Relaxed surfaces of CoHf (Pm-3m)

Miller indices refer to the conventional cell with roughly a = 3.2 Å. A slab's termination, or an adsorbate's site, needn't be the most stable one. Unless it was free, the lattice is the bulk crystal's, which may come from another functional.

A (110) slab (7 Co and 7 Hf atoms, net moment 5 μB), relaxed in r2SCAN:
14
Lattice="3.169 0 0 0 4.4817 0 0 0 28.4451" pbc="T T F"
Hf 1.585 2.241 7.473
Co 0 0 7.739
Hf 1.585 0 9.731
Co 0 2.241 9.706
Co 0 0 12.01
Hf 1.585 2.241 11.976
Hf 1.585 0 14.223
Co 0 2.241 14.223
Co 0 0 16.436
Hf 1.585 2.241 16.469
Hf 1.585 0 18.714
Co 0 2.241 18.739
Co 0 0 20.706
Hf 1.585 2.241 20.972

A (211) slab (16 Co and 16 Hf atoms, net moment 10.7 μB), relaxed in r2SCAN:
32
Lattice="5.4889 0 0 0 8.9634 0 0 0 25.35" pbc="T T F"
Hf 2.828 0 7.688
Co 0.245 0 7.887
Hf 0.959 2.288 8.786
Hf 0.959 6.675 8.786
Co 3.683 2.056 9.046
Co 3.683 6.908 9.046
Hf 4.462 4.482 9.9
Co 1.866 0 10.113
Hf 4.655 0 10.177
Co 1.747 4.482 10.156
Hf 2.749 2.248 11.383
Co 0.03 2.276 11.353
Co 0.03 6.687 11.353
Hf 2.749 6.715 11.383
Hf 0.86 4.482 12.602
Co 3.668 4.482 12.579
Hf 0.969 0 12.748
Co 3.651 0 12.771
Co 1.8 2.205 13.997
Hf 4.57 2.234 13.967
Hf 4.57 6.73 13.967
Co 1.8 6.758 13.997
Co 0.083 0 15.194
Hf 2.664 4.482 15.173
Co 5.453 4.482 15.237
Hf 2.856 0 15.45
Co 3.636 2.426 16.304
Co 3.636 6.537 16.304
Hf 0.871 2.194 16.564
Hf 0.871 6.77 16.564
Co 1.584 4.482 17.464
Hf 4.49 4.482 17.662

A (221) slab (20 Co and 20 Hf atoms, net moment 14.2 μB), relaxed in r2SCAN:
40
Lattice="7.0862 0 0 -2.8345 8.5034 0 0 0 25.5635" pbc="T T F"
Hf 0.669 0.218 7.7
Co 1.483 2.592 8.308
Co -0.093 7.293 8.308
Hf 3.58 1.173 8.543
Hf 2.096 5.434 8.617
Co 2.893 8.015 9.205
Co 4.091 3.749 9.321
Hf -0.742 2.252 9.526
Hf 4.994 6.256 9.522
Co 1.399 0.462 10.148
Co 0.07 4.75 10.23
Hf 2.114 3.043 10.688
Hf 0.698 7.341 10.671
Co 4.267 1.402 11.182
Co 2.807 5.684 11.151
Hf 4.941 4.02 11.727
Hf 3.561 8.262 11.688
Co -0.02 2.356 12.208
Co -1.432 6.608 12.229
Hf 2.128 0.7 12.793
Hf 0.707 4.969 12.77
Co 1.432 7.565 13.334
Co 2.855 3.313 13.355
Hf 4.98 1.649 13.836
Hf 3.526 5.91 13.876
Co 5.654 4.267 14.382
Co -2.807 8.488 14.412
Hf 0.721 2.626 14.875
Hf -0.698 6.832 14.893
Co 2.765 0.918 15.333
Co 1.435 5.207 15.415
Hf 3.577 3.417 16.037
Hf 2.093 7.916 16.042
Co 5.829 1.92 16.242
Co 4.194 6.157 16.358
Hf 0.739 0.235 16.946
Hf -0.745 4.496 17.021
Co 1.352 3.077 17.256
Co 0.093 6.88 17.256
Hf 2.166 5.451 17.864

A (210) slab (16 Co and 16 Hf atoms, net moment 12.5 μB), relaxed in r2SCAN:
32
Lattice="3.169 0 0 0 14.1724 0 0 0 26.3379" pbc="T T F"
Co 0 0.28 7.746
Hf 1.585 2.248 8.274
Hf 1.585 9.416 8.323
Co 0 11.223 9.135
Co 0 4.205 9.224
Hf 1.585 6.305 9.515
Hf 1.585 13.449 9.511
Co 0 8.489 10.263
Co 0 1.423 10.355
Hf 1.585 3.558 11.106
Hf 1.585 10.658 11.108
Co 0 5.705 11.72
Co 0 12.78 11.753
Hf 1.585 0.681 12.42
Hf 1.585 7.767 12.406
Co 0 2.839 13.179
Co 0 9.916 13.159
Hf 1.585 4.988 13.931
Hf 1.585 12.075 13.918
Co 0 7.05 14.618
Co 0 14.147 14.585
Hf 1.585 2.098 15.23
Hf 1.585 9.197 15.231
Co 0 11.332 15.983
Co 0 4.266 16.075
Hf 1.585 6.451 16.823
Hf 1.585 13.478 16.827
Co 0 8.551 17.114
Co 0 1.532 17.202
Hf 1.585 3.339 18.015
Hf 1.585 10.507 18.064
Co 0 12.475 18.592
